Relaxed structures from a DFT study of an adlayer of chd on Ir(211)

They can include metastable forms and reference structures, such as a clean host or a free molecule. Learned potentials proposed many of the starting structures, and made any amorphous part.

A slab (C18H24Ir72), relaxed in rev-vdW-DF2 with the first 36 atoms held:
114
Lattice="10.5678 0 0 -2.1136 10.3543 0 0 0 27.5" pbc="T T F"
Ir 9.511 0.863 6
Ir 7.397 2.589 6
Ir 5.284 4.314 6
Ir 3.17 6.04 6
Ir 1.057 7.766 6
Ir -1.057 9.492 6
Ir 3.523 0 6.788
Ir 1.409 1.726 6.788
Ir -0.705 3.451 6.788
Ir 7.75 5.177 6.788
Ir 5.636 6.903 6.788
Ir 3.523 8.629 6.788
Ir 5.988 0.863 7.575
Ir 3.875 2.589 7.575
Ir 1.761 4.314 7.575
Ir -0.352 6.04 7.575
Ir 8.102 7.766 7.575
Ir 5.988 9.492 7.575
Ir 0 0 8.363
Ir 8.454 1.726 8.363
Ir 6.341 3.451 8.363
Ir 4.227 5.177 8.363
Ir 2.114 6.903 8.363
Ir 0 8.629 8.363
Ir 2.466 0.863 9.151
Ir 0.352 2.589 9.151
Ir 8.806 4.314 9.151
Ir 6.693 6.04 9.151
Ir 4.579 7.766 9.151
Ir 2.466 9.492 9.151
Ir 7.045 0 9.938
Ir 4.932 1.726 9.938
Ir 2.818 3.451 9.938
Ir 0.705 5.177 9.938
Ir -1.409 6.903 9.938
Ir 7.045 8.629 9.938
Ir 9.497 0.846 10.71
Ir 7.386 2.569 10.716
Ir 5.268 4.3 10.711
Ir 3.152 6.021 10.721
Ir 1.04 7.738 10.722
Ir -1.075 9.471 10.719
Ir 3.518 8.615 11.449
Ir 1.39 1.725 11.474
Ir 9.861 3.438 11.475
Ir 7.745 5.167 11.455
Ir 5.624 6.894 11.463
Ir 1.397 10.337 11.453
Ir 5.999 0.867 12.292
Ir 3.89 2.587 12.275
Ir 1.759 4.327 12.285
Ir -0.356 6.054 12.328
Ir 8.098 7.779 12.302
Ir 5.979 9.51 12.329
Ir 0.009 0.013 13.096
Ir 8.471 1.73 13.094
Ir 6.343 3.466 13.098
Ir 4.227 5.179 13.14
Ir 2.123 6.898 13.142
Ir 0.003 8.63 13.123
Ir 2.47 0.815 13.738
Ir 8.773 4.305 13.764
Ir 6.686 6.002 13.765
Ir 4.535 7.752 13.771
Ir 2.437 9.445 13.758
Ir 0.331 2.566 13.897
Ir 4.9 1.694 14.532
Ir 2.779 3.325 14.534
Ir 0.691 5.131 14.563
Ir 9.121 6.875 14.613
Ir 6.978 8.579 14.559
Ir 4.891 10.343 14.591
H 8.387 2.563 15.802
C 0.514 2.765 16.081
H 6.696 4.042 16.203
H 6.193 6.112 16.216
H 2.154 1.413 16.398
H -0.196 2.009 16.449
C 1.959 2.497 16.36
C 0.163 4.176 16.397
C -1.486 8.163 16.417
H -0.548 8.727 16.406
C 5.261 2.5 16.477
C 7.834 8.911 16.48
C 6.195 0.204 16.643
C 7.51 0.759 16.553
C 5.031 1.091 16.598
H -0.879 4.385 16.643
C 7.797 2.238 16.678
H 4.437 3.161 16.706
H 3.38 4.943 16.723
C 1.203 5.143 16.678
C 6.593 8.194 16.653
H 7.908 9.987 16.665
C 6.572 3.136 16.817
C 9.052 6.786 16.786
H 4.073 0.698 16.949
H 8.307 0.153 16.97
H 0.919 6.145 16.999
H 5.737 8.765 16.997
H 3.929 9.552 17.046
C 6.533 6.738 17.069
H -0.581 6.394 17.164
C 2.496 4.709 17.347
H 8.456 2.373 17.556
C 2.396 3.217 17.641
H 7.914 5.151 17.609
C 7.881 6.248 17.568
H 5.76 6.614 17.849
H 6.474 3.478 17.868
H 3.319 2.805 18.068
H 2.61 5.288 18.282
H 1.61 3.06 18.407
H 8.026 6.596 18.612

A slab (C24H32Ir72), relaxed in rev-vdW-DF2 with the first 36 atoms held:
128
Lattice="10.5678 0 0 -2.1136 10.3543 0 0 0 27.5" pbc="T T F"
Ir 9.511 0.863 6
Ir 7.397 2.589 6
Ir 5.284 4.314 6
Ir 3.17 6.04 6
Ir 1.057 7.766 6
Ir -1.057 9.492 6
Ir 3.523 0 6.788
Ir 1.409 1.726 6.788
Ir -0.705 3.451 6.788
Ir 7.75 5.177 6.788
Ir 5.636 6.903 6.788
Ir 3.523 8.629 6.788
Ir 5.988 0.863 7.575
Ir 3.875 2.589 7.575
Ir 1.761 4.314 7.575
Ir -0.352 6.04 7.575
Ir 8.102 7.766 7.575
Ir 5.988 9.492 7.575
Ir 0 0 8.363
Ir 8.454 1.726 8.363
Ir 6.341 3.451 8.363
Ir 4.227 5.177 8.363
Ir 2.114 6.903 8.363
Ir 0 8.629 8.363
Ir 2.466 0.863 9.151
Ir 0.352 2.589 9.151
Ir 8.806 4.314 9.151
Ir 6.693 6.04 9.151
Ir 4.579 7.766 9.151
Ir 2.466 9.492 9.151
Ir 7.045 0 9.938
Ir 4.932 1.726 9.938
Ir 2.818 3.451 9.938
Ir 0.705 5.177 9.938
Ir -1.409 6.903 9.938
Ir 7.045 8.629 9.938
Ir 9.503 0.848 10.7
Ir 7.362 2.58 10.725
Ir 5.278 4.299 10.7
Ir 3.15 6.031 10.69
Ir 1.037 7.753 10.704
Ir -1.066 9.473 10.704
Ir 9.854 3.445 11.446
Ir 1.41 1.701 11.456
Ir 7.744 5.179 11.473
Ir 5.64 6.889 11.484
Ir 3.537 8.612 11.486
Ir 1.395 10.337 11.475
Ir 5.989 0.865 12.318
Ir 3.886 2.567 12.29
Ir 1.746 4.329 12.278
Ir -0.342 6.057 12.318
Ir 5.987 9.48 12.307
Ir 8.088 7.749 12.389
Ir 4.207 5.201 13.01
Ir 2.109 6.927 13.048
Ir 8.458 1.74 13.07
Ir -0.001 8.622 13.102
Ir -2.113 10.352 13.053
Ir 6.338 3.45 13.152
Ir 0.322 2.584 13.719
Ir 8.84 4.27 13.748
Ir 2.405 0.854 13.814
Ir 2.485 9.421 13.751
Ir 4.592 7.707 13.899
Ir 6.774 6.037 13.987
Ir 7.062 0.031 14.57
Ir 2.703 3.346 14.606
Ir 0.725 5.169 14.582
Ir 7.081 8.723 14.636
Ir 4.814 1.526 14.671
Ir -1.392 6.872 14.686
H 5.654 3.303 15.102
C 5.607 4.495 15.11
C 4.252 5.056 15.062
H -0.11 1.25 15.56
C 4.15 6.459 15.609
H 3.101 6.73 15.662
H 3.518 4.4 15.767
C 2.294 0.904 15.947
C 6.586 5.102 15.942
H 1.513 7.894 15.852
H 8.816 2.693 16.13
H 7.436 4.436 16.096
H 1.543 0.155 16.208
C 3.656 0.489 16.267
C 2.048 2.34 16.34
H 1.767 9.775 16.259
C 7.477 1.057 16.421
H 0.983 2.558 16.379
C 7.672 9.79 16.445
C 9.977 0.918 16.505
H 6.646 1.717 16.63
C 0.134 5.096 16.646
C -1.128 5.81 16.644
C 1.335 5.86 16.564
C 8.751 1.762 16.726
C 6.417 9.178 16.707
C 5.204 10.002 16.661
C -1.167 7.218 16.823
C 1.345 7.363 16.808
H 8.552 9.26 16.787
C 4.58 1.346 16.905
H 8.576 5.225 16.921
H 2.231 5.34 16.898
H 0.14 4.078 17.041
C 4.739 6.499 17.018
H 4.291 9.588 17.102
C 6.13 5.856 17.168
H 8.459 7.578 17.237
H 5.415 0.815 17.349
H 0.13 1.106 17.314
H 4.648 3.48 17.308
H 6.39 8.255 17.274
H 4.707 7.512 17.436
C 0.05 7.873 17.424
H 0.003 8.969 17.359
H 6.895 6.589 17.454
H 2.193 7.616 17.468
H 4.036 5.917 17.65
C 4.17 2.567 17.697
C 2.655 2.704 17.693
H 8.681 2.074 17.791
H 2.342 3.708 18.018
H 6.112 5.132 18.006
H 2.235 1.996 18.439
H 0.034 7.628 18.507
H 4.546 2.455 18.73

A slab (C24H32Ir72), relaxed in rev-vdW-DF2 with the first 36 atoms held:
128
Lattice="10.5678 0 0 -2.1136 10.3543 0 0 0 27.5" pbc="T T F"
Ir 9.511 0.863 6
Ir 7.397 2.589 6
Ir 5.284 4.314 6
Ir 3.17 6.04 6
Ir 1.057 7.766 6
Ir -1.057 9.492 6
Ir 3.523 0 6.788
Ir 1.409 1.726 6.788
Ir -0.705 3.451 6.788
Ir 7.75 5.177 6.788
Ir 5.636 6.903 6.788
Ir 3.523 8.629 6.788
Ir 5.988 0.863 7.575
Ir 3.875 2.589 7.575
Ir 1.761 4.314 7.575
Ir -0.352 6.04 7.575
Ir 8.102 7.766 7.575
Ir 5.988 9.492 7.575
Ir 0 0 8.363
Ir 8.454 1.726 8.363
Ir 6.341 3.451 8.363
Ir 4.227 5.177 8.363
Ir 2.114 6.903 8.363
Ir 0 8.629 8.363
Ir 2.466 0.863 9.151
Ir 0.352 2.589 9.151
Ir 8.806 4.314 9.151
Ir 6.693 6.04 9.151
Ir 4.579 7.766 9.151
Ir 2.466 9.492 9.151
Ir 7.045 0 9.938
Ir 4.932 1.726 9.938
Ir 2.818 3.451 9.938
Ir 0.705 5.177 9.938
Ir -1.409 6.903 9.938
Ir 7.045 8.629 9.938
Ir 9.497 0.847 10.713
Ir 7.379 2.572 10.72
Ir 5.277 4.297 10.724
Ir 3.162 6.024 10.7
Ir 1.054 7.755 10.689
Ir -1.078 9.472 10.704
Ir 7.728 5.162 11.449
Ir 1.417 1.692 11.493
Ir 9.854 3.437 11.451
Ir 5.615 6.896 11.47
Ir 3.523 8.621 11.489
Ir 1.391 10.341 11.475
Ir 6.01 0.873 12.338
Ir 3.878 2.592 12.298
Ir 1.792 4.316 12.276
Ir -0.335 6.049 12.257
Ir 8.089 7.784 12.313
Ir 5.973 9.518 12.346
Ir 0.001 8.605 13.04
Ir 8.474 1.725 13.081
Ir 4.222 5.173 13.104
Ir 2.126 6.892 13.072
Ir 8.416 10.348 13.077
Ir 6.361 3.457 13.262
Ir 0.35 2.586 13.749
Ir 6.695 6.068 13.732
Ir 2.449 9.462 13.742
Ir 8.832 4.355 13.766
Ir 2.367 0.768 13.915
Ir 4.55 7.753 13.863
Ir 0.672 5.102 14.542
Ir 4.857 1.708 14.595
Ir 2.722 3.35 14.619
Ir -1.324 6.885 14.585
Ir 7.061 8.512 14.64
Ir 6.988 0.04 14.737
C 6.71 3.768 15.409
H 9.399 2.305 15.609
H 6.101 4.676 15.568
C 8.148 4.025 15.713
H -0.84 9.45 15.681
H 0.573 8.086 15.768
C 1.724 0.068 15.879
C 4.096 7.758 15.938
C 3.137 0.137 15.996
H 2.998 7.785 15.966
H 1.624 9.569 16.024
C 6.041 2.623 16.061
H 2.07 6.419 16.078
H 0.013 1.261 16.204
H 4.388 5.636 16.234
C 0.055 7.249 16.25
H 8.261 4.982 16.252
C 3.802 1.356 16.433
C 8.949 2.943 16.392
C 1.046 6.131 16.351
C 4.599 9.084 16.406
C 6.901 1.486 16.495
C 2.886 2.542 16.592
C 6.041 9.145 16.631
C 6.794 7.93 16.692
C 0.89 0.939 16.769
C 4.591 6.577 16.775
H 5.39 2.993 16.872
H 9.772 3.408 16.948
H 6.635 5.788 16.932
H 3.413 3.351 17.133
H 6.473 10.036 17.075
H 6.327 0.896 17.216
C 6.07 6.692 17.188
H 7.772 8.038 17.156
H 3.963 9.555 17.17
H 4.517 1.185 17.25
C 8.114 2.032 17.252
C 1.645 2.118 17.381
H 0.96 2.953 17.545
H 0.5 0.294 17.582
C 1.051 5.347 17.588
C -0.468 7.667 17.62
H -1.211 8.471 17.56
H 8.744 1.258 17.714
H 1.898 4.676 17.729
H 3.967 6.54 17.69
H 8.685 6.056 18.004
H 7.692 2.607 18.106
H 0.397 8.108 18.161
H 6.123 6.754 18.293
H 2.013 1.818 18.386
C -0.97 6.488 18.457
C 0.118 5.462 18.555
H 0.184 4.841 19.454
H -1.266 6.828 19.464

A slab (C24H32Ir72), relaxed in rev-vdW-DF2 with the first 36 atoms held:
128
Lattice="10.5678 0 0 -2.1136 10.3543 0 0 0 27.5" pbc="T T F"
Ir 9.511 0.863 6
Ir 7.397 2.589 6
Ir 5.284 4.314 6
Ir 3.17 6.04 6
Ir 1.057 7.766 6
Ir -1.057 9.492 6
Ir 3.523 0 6.788
Ir 1.409 1.726 6.788
Ir -0.705 3.451 6.788
Ir 7.75 5.177 6.788
Ir 5.636 6.903 6.788
Ir 3.523 8.629 6.788
Ir 5.988 0.863 7.575
Ir 3.875 2.589 7.575
Ir 1.761 4.314 7.575
Ir -0.352 6.04 7.575
Ir 8.102 7.766 7.575
Ir 5.988 9.492 7.575
Ir 0 0 8.363
Ir 8.454 1.726 8.363
Ir 6.341 3.451 8.363
Ir 4.227 5.177 8.363
Ir 2.114 6.903 8.363
Ir 0 8.629 8.363
Ir 2.466 0.863 9.151
Ir 0.352 2.589 9.151
Ir 8.806 4.314 9.151
Ir 6.693 6.04 9.151
Ir 4.579 7.766 9.151
Ir 2.466 9.492 9.151
Ir 7.045 0 9.938
Ir 4.932 1.726 9.938
Ir 2.818 3.451 9.938
Ir 0.705 5.177 9.938
Ir -1.409 6.903 9.938
Ir 7.045 8.629 9.938
Ir 9.508 0.847 10.698
Ir 7.384 2.574 10.685
Ir 5.279 4.299 10.689
Ir 3.148 6.024 10.704
Ir -1.066 9.476 10.706
Ir 1.051 7.734 10.752
Ir 1.405 1.708 11.464
Ir 9.849 3.44 11.453
Ir 7.723 5.185 11.483
Ir 5.626 6.902 11.482
Ir 3.526 8.628 11.471
Ir 1.388 10.345 11.471
Ir 6.006 0.868 12.287
Ir 3.871 2.583 12.266
Ir 1.748 4.316 12.325
Ir -0.353 6.051 12.323
Ir 5.986 9.479 12.316
Ir 8.099 7.756 12.364
Ir 4.262 5.174 13.004
Ir 0.016 0 13.057
Ir 8.455 1.731 13.073
Ir 6.345 3.436 13.053
Ir 2.11 6.943 13.125
Ir -0.014 8.62 13.117
Ir 0.308 2.55 13.725
Ir 8.749 4.262 13.735
Ir 2.457 9.528 13.758
Ir 2.484 0.814 13.854
Ir 6.63 6.014 13.886
Ir 4.589 7.854 13.996
Ir 7.026 0.099 14.601
Ir 4.914 1.729 14.562
Ir 0.581 5.054 14.618
Ir 7.094 8.73 14.616
Ir 2.699 3.297 14.666
Ir 9.048 6.795 14.68
H 2.263 6.392 15.03
C 4.127 5.217 15.069
C 3.414 6.502 15.127
H -0.129 1.303 15.641
H 5.916 4.191 15.621
C 5.541 5.225 15.596
H 3.507 4.522 15.751
H 1.36 0.069 16.022
C 2.284 0.634 15.982
H 8.663 2.599 16.096
C 3.862 7.468 16.061
H 1.815 9.595 16.084
H 1.073 7.613 16.271
H 3.165 8.275 16.282
C 2.124 2.065 16.365
C 7.702 9.761 16.438
C 7.415 0.949 16.546
C 9.934 0.905 16.549
H 8.093 4.876 16.458
C 9.006 5.478 16.456
C -0.29 4.755 16.556
C 4.574 2.079 16.656
C 3.287 2.799 16.704
C 0.92 5.496 16.732
C 6.471 9.096 16.677
C 5.25 9.892 16.68
C 8.668 1.717 16.761
H 1.177 2.426 16.756
H -0.326 3.7 16.823
C 8.973 6.852 16.848
H 8.595 9.234 16.767
C 1.252 10.254 16.78
H 6.553 1.481 16.907
C 5.618 5.828 17
H 5.378 2.719 17.055
H 1.77 4.931 17.12
C 0.888 6.962 17.138
H 4.362 9.45 17.121
H 6.608 6.254 17.184
H 8.006 7.24 17.155
H 6.468 8.156 17.217
C 4.516 6.856 17.288
H 0.047 1.082 17.396
H 3.188 3.642 17.404
C 4.341 0.821 17.497
H 0.776 9.594 17.519
H 5.525 5.002 17.733
C -0.465 7.332 17.72
H 5.261 0.288 17.76
H 8.633 2.104 17.8
H 3.682 6.331 17.797
H 1.686 7.161 17.872
H -0.536 8.414 17.899
H 4.843 7.614 18.013
H 3.896 1.14 18.463
H -0.592 6.851 18.712

A slab (C24H32Ir72), relaxed in rev-vdW-DF2 with the first 36 atoms held:
128
Lattice="10.5678 0 0 -2.1136 10.3543 0 0 0 27.5" pbc="T T F"
Ir 9.511 0.863 6
Ir 7.397 2.589 6
Ir 5.284 4.314 6
Ir 3.17 6.04 6
Ir 1.057 7.766 6
Ir -1.057 9.492 6
Ir 3.523 0 6.788
Ir 1.409 1.726 6.788
Ir -0.705 3.451 6.788
Ir 7.75 5.177 6.788
Ir 5.636 6.903 6.788
Ir 3.523 8.629 6.788
Ir 5.988 0.863 7.575
Ir 3.875 2.589 7.575
Ir 1.761 4.314 7.575
Ir -0.352 6.04 7.575
Ir 8.102 7.766 7.575
Ir 5.988 9.492 7.575
Ir 0 0 8.363
Ir 8.454 1.726 8.363
Ir 6.341 3.451 8.363
Ir 4.227 5.177 8.363
Ir 2.114 6.903 8.363
Ir 0 8.629 8.363
Ir 2.466 0.863 9.151
Ir 0.352 2.589 9.151
Ir 8.806 4.314 9.151
Ir 6.693 6.04 9.151
Ir 4.579 7.766 9.151
Ir 2.466 9.492 9.151
Ir 7.045 0 9.938
Ir 4.932 1.726 9.938
Ir 2.818 3.451 9.938
Ir 0.705 5.177 9.938
Ir -1.409 6.903 9.938
Ir 7.045 8.629 9.938
Ir 9.497 0.86 10.708
Ir 7.381 2.564 10.728
Ir 5.27 4.296 10.71
Ir 3.157 6.038 10.708
Ir 1.04 7.741 10.728
Ir -1.071 9.473 10.71
Ir 7.735 5.165 11.44
Ir 1.395 10.342 11.44
Ir 1.385 1.709 11.454
Ir 9.843 3.424 11.471
Ir 5.612 6.887 11.454
Ir 3.502 8.601 11.471
Ir 1.766 4.323 12.245
Ir 5.994 9.501 12.245
Ir 5.972 0.897 12.303
Ir 3.897 2.595 12.303
Ir -0.369 6.074 12.303
Ir 8.124 7.772 12.303
Ir 6.338 3.461 13.13
Ir 4.237 5.168 13.074
Ir -0.003 8.638 13.13
Ir -2.103 10.345 13.074
Ir 8.465 1.731 13.286
Ir 2.123 6.909 13.286
Ir 8.755 4.339 13.737
Ir 2.414 9.517 13.737
Ir 2.446 0.858 13.761
Ir 0.363 2.54 13.847
Ir 6.672 6.035 13.761
Ir 4.59 7.717 13.848
Ir 2.767 3.445 14.526
Ir 0.658 5.076 14.489
Ir 6.994 8.621 14.526
Ir 4.886 10.253 14.489
Ir 4.849 1.626 14.687
Ir 9.076 6.802 14.688
C 8.712 1.867 15.493
C 2.367 7.047 15.494
H 7.969 2.655 15.693
H 1.623 7.834 15.694
C -0.45 2.303 15.783
C 3.773 7.483 15.784
H 5.111 4.862 15.859
H -1.227 10.034 15.854
C 8.274 0.552 16.023
C 1.929 5.731 16.023
H -0.452 3.348 16.125
H 3.77 8.528 16.124
C 2.956 4.683 16.259
C 7.187 9.858 16.258
H 3.14 0.714 16.529
H 7.364 5.888 16.526
C 4.377 5.161 16.63
C -1.959 10.334 16.627
C 4.218 0.812 16.702
C 8.441 5.985 16.7
H 7.514 0.596 16.821
C 4.764 2.116 16.837
H 1.169 5.774 16.82
C 8.988 7.288 16.84
C 0.234 1.478 16.85
H 4.032 2.906 16.897
C 4.456 6.66 16.852
H 8.256 8.078 16.899
H 1.285 1.794 16.969
H 2.553 3.989 17.022
H 5.506 6.976 16.971
H 6.784 9.164 17.022
H 6.903 2.319 17.104
H 0.558 7.496 17.114
H 8.624 3.877 17.294
H 2.288 9.06 17.305
C 9.021 4.878 17.46
C 2.685 10.063 17.466
H 4.686 4.668 17.562
H -1.648 9.84 17.558
C 5.991 2.338 17.707
C -0.356 7.508 17.715
H -0.274 1.722 17.81
H 3.947 6.905 17.811
H 5.96 3.353 18.131
H -0.391 8.52 18.145
C -0.687 5.101 18.473
C 3.546 10.29 18.477
C 6.115 1.316 18.852
C -0.232 6.479 18.854
H -0.363 4.264 19.101
H 3.87 9.457 19.109
H 7.158 1.294 19.212
H 0.811 6.456 19.215
H 5.516 1.645 19.725
H -0.831 6.804 19.728
